Relaxed point defects in Bi3SbIn7TlS18 (Pm)

Each is one defect in a periodic cell, named by the atoms that it adds and removes. Nearby atoms may have rearranged, and its site needn't be the most stable one. Unless it was free, the lattice is the bulk crystal's, which may come from another functional.

One S vacancy (Bi9In21S53Sb3Tl3), relaxed in HSE06+D3(BJ):
89
Lattice="10.9457 0 0.0094 0 11.6471 0 -1.1839 0 15.9422" pbc="T T T"
S 9.892 5.821 0.917
S 9.892 9.709 0.917
S 9.932 1.941 0.966
S 6.258 1.941 1.227
In 7.859 3.886 1.247
S 6.258 5.833 1.22
In 7.883 7.765 1.24
S 6.258 9.697 1.22
In 7.859 11.644 1.247
S 2.781 1.941 1.308
S 2.801 5.839 1.259
S 2.801 9.69 1.259
Bi 0.985 3.893 1.709
Bi 0.988 7.765 1.661
Bi 0.985 11.637 1.709
In 4.872 1.941 3.23
In 4.9 5.842 3.238
In 4.9 9.687 3.238
S 9.016 3.894 3.433
S 9.027 7.765 3.436
S 9.016 11.635 3.433
S 3.669 3.904 4.095
S 3.661 7.765 4.132
S 3.669 11.626 4.095
S 0.592 1.941 4.934
In 8.953 1.941 5.029
S 0.632 5.837 4.951
In 8.974 5.831 5.049
S 0.632 9.692 4.951
In 8.974 9.698 5.049
S 6.421 1.941 5.315
S 6.435 5.842 5.338
S 6.435 9.688 5.338
In 5.043 3.911 6.358
In 5.003 7.765 6.429
In 5.043 11.619 6.358
Bi 0.925 3.884 6.733
Bi 0.925 11.646 6.733
Bi 0.936 7.765 6.758
S 9.231 3.891 6.893
S 9.253 7.765 6.915
S 9.231 11.639 6.893
S 3.352 1.941 6.962
S 3.453 5.803 7.235
S 3.453 9.727 7.235
S 6.089 0.108 8.676
S 6.089 3.774 8.676
S 6.147 7.765 8.684
S 0.348 1.941 8.962
S 0.325 5.808 8.986
S 0.325 9.722 8.986
Bi 8.657 1.941 9.105
In 4.285 1.941 9.207
Bi 8.648 5.824 9.192
Bi 8.648 9.706 9.192
In 4.574 5.785 9.512
In 4.574 9.744 9.512
S 3.155 0.067 10.482
S 3.155 3.816 10.482
S 3.167 7.765 10.477
In 0.628 0.031 10.874
S 8.961 0.037 10.932
S 8.961 3.846 10.932
In 0.628 3.851 10.874
In 0.651 7.765 10.859
S 8.993 7.765 10.954
S 5.936 5.681 11.754
S 5.936 9.848 11.754
S 0.652 5.812 12.445
S 0.652 9.717 12.445
S 0.632 1.941 12.502
Tl 4.93 0.445 12.59
Tl 4.93 3.438 12.59
Tl 4.768 7.765 12.62
Sb 8.803 5.83 14.405
Sb 8.803 9.7 14.405
Sb 8.866 1.941 14.458
In 1.842 5.785 14.615
S 7.043 7.765 14.64
In 1.842 9.744 14.615
S 3.457 0.008 14.655
S 7.058 0.037 14.659
In 1.868 1.941 14.674
S 7.058 3.846 14.659
S 3.457 3.875 14.655
S 3.419 7.765 14.689
S -0.211 7.765 15.02
S -0.184 3.891 15.067
S -0.184 11.638 15.067
